Relaxed crystal structures

UCu5Al7 (Imm2), relaxed in r2SCAN:
{"group": "Imm2", "cell": {"a": 5.057, "b": 8.729, "c": 8.688}, "sites": [["U", "2a", 0, 0, 0], ["Cu", "2b", 0, 0.5, 0.2723], ["Cu", "8e", 0.2487, 0.2517, 0.7487], ["Al", "2a", 0, 0, 0.3502], ["Al", "2a", 0, 0, 0.6538], ["Al", "2b", 0, 0.5, 0.7246], ["Al", "4d", 0, 0.2905, 0.4936], ["Al", "4d", 0, 0.3475, 0.0074]]}

PuCu5Al7 (Imm2), relaxed in r2SCAN:
{"group": "Imm2", "cell": {"a": 5.031, "b": 8.741, "c": 8.674}, "sites": [["Pu", "2a", 0, 0, 0], ["Cu", "2b", 0, 0.5, 0.2721], ["Cu", "8e", 0.2487, 0.2519, 0.7491], ["Al", "2a", 0, 0, 0.35], ["Al", "2a", 0, 0, 0.656], ["Al", "2b", 0, 0.5, 0.7258], ["Al", "4d", 0, 0.2891, 0.494], ["Al", "4d", 0, 0.3479, 0.0079]]}

GdCu5Al7 (Imm2), relaxed in r2SCAN:
{"group": "Imm2", "cell": {"a": 5.077, "b": 8.694, "c": 8.638}, "sites": [["Gd", "2a", 0, 0, 0], ["Cu", "2b", 0, 0.5, 0.2724], ["Cu", "8e", 0.2485, 0.2524, 0.7479], ["Al", "2a", 0, 0, 0.3502], ["Al", "2a", 0, 0, 0.6548], ["Al", "2b", 0, 0.5, 0.7267], ["Al", "4d", 0, 0.2895, 0.4927], ["Al", "4d", 0, 0.3482, 0.0076]]}
